Relaxed point defects in NiTeO3 (P63)

Each is one defect in a periodic cell, named by the atoms that it adds and removes. Nearby atoms may have rearranged, and its site needn't be the most stable one. Unless it was free, the lattice is the bulk crystal's, which may come from another functional.

One O vacancy (Ni16O47Te16), relaxed in r2SCAN+U:
79
Lattice="5.5554 -9.6223 0 0 19.2445 0 11.1108 -9.6223 10.6629" pbc="T T T"
Te 5.535 -6.4 0.004
Te 2.766 -1.606 0.014
Te 2.757 8.01 0.011
Ni 5.535 -0.011 0.4
Ni 2.757 4.799 0.372
Ni 5.537 9.626 0.419
Ni 2.754 14.427 0.37
O 2.923 3.212 1.735
O 4.037 5.714 1.748
O 2.915 12.823 1.726
O 6.786 -8.694 1.84
O 6.867 -4.187 1.756
O 4.04 -3.914 1.752
O 5.687 -1.595 1.775
O 4.078 0.616 1.772
O 6.818 0.895 1.785
O 6.867 5.421 1.752
O 5.71 8.015 1.769
O 4.105 10.238 1.815
Te 8.326 -8.018 2.694
Te 5.53 -3.238 2.675
Te 8.308 1.595 2.682
Te 5.535 6.369 2.668
Ni 8.308 -4.845 3.04
Ni 8.321 4.766 3.038
Ni 5.526 -0.025 3.073
Ni 5.539 9.545 3.076
O 7.069 -5.818 4.408
O 9.76 -5.462 4.408
O 8.182 -3.224 4.4
O 6.973 -0.653 4.448
O 5.374 1.567 4.437
O 7.029 3.879 4.412
O 9.732 4.112 4.391
O 8.137 6.402 4.397
O 9.796 -10.547 4.451
O 9.795 -0.817 4.461
O 6.971 9.048 4.452
Te 5.521 12.648 5.249
Te 11.091 -6.41 5.335
Te 8.317 -1.606 5.347
Te 8.293 8.016 5.345
Ni 11.085 -9.619 5.743
Ni 8.281 -4.832 5.693
Ni 11.095 0.077 5.727
Ni 8.349 4.805 5.69
O 12.471 -13.724 7.074
O 11.257 -11.179 7.111
O 9.648 -8.975 7.115
O 12.373 -8.693 7.112
O 8.502 -6.375 7.087
O 12.435 -4.137 7.061
O 9.606 -3.877 7.062
O 11.243 -1.551 7.072
O 9.655 0.673 7.081
O 12.378 0.93 7.094
O 8.442 3.251 7.082
O 9.58 5.776 7.062
Te 13.872 -7.996 8.003
Te 11.095 -3.194 7.977
Te 13.87 1.624 8.006
Te 11.095 6.407 7.98
Ni 13.88 -14.412 8.364
Ni 11.094 -9.62 8.411
Ni 13.867 -4.791 8.361
Ni 11.092 0.004 8.388
O 15.311 -15.076 9.745
O 12.584 -5.74 9.738
O 15.304 -5.47 9.736
O 12.585 3.888 9.731
O 13.703 -12.855 9.755
O 15.369 -10.55 9.759
O 12.542 -10.247 9.79
O 10.919 -8.05 9.787
O 13.709 -3.241 9.753
O 15.373 -0.927 9.785
O 12.536 -0.649 9.764
O 10.936 1.561 9.766
Te 16.648 -6.411 10.65
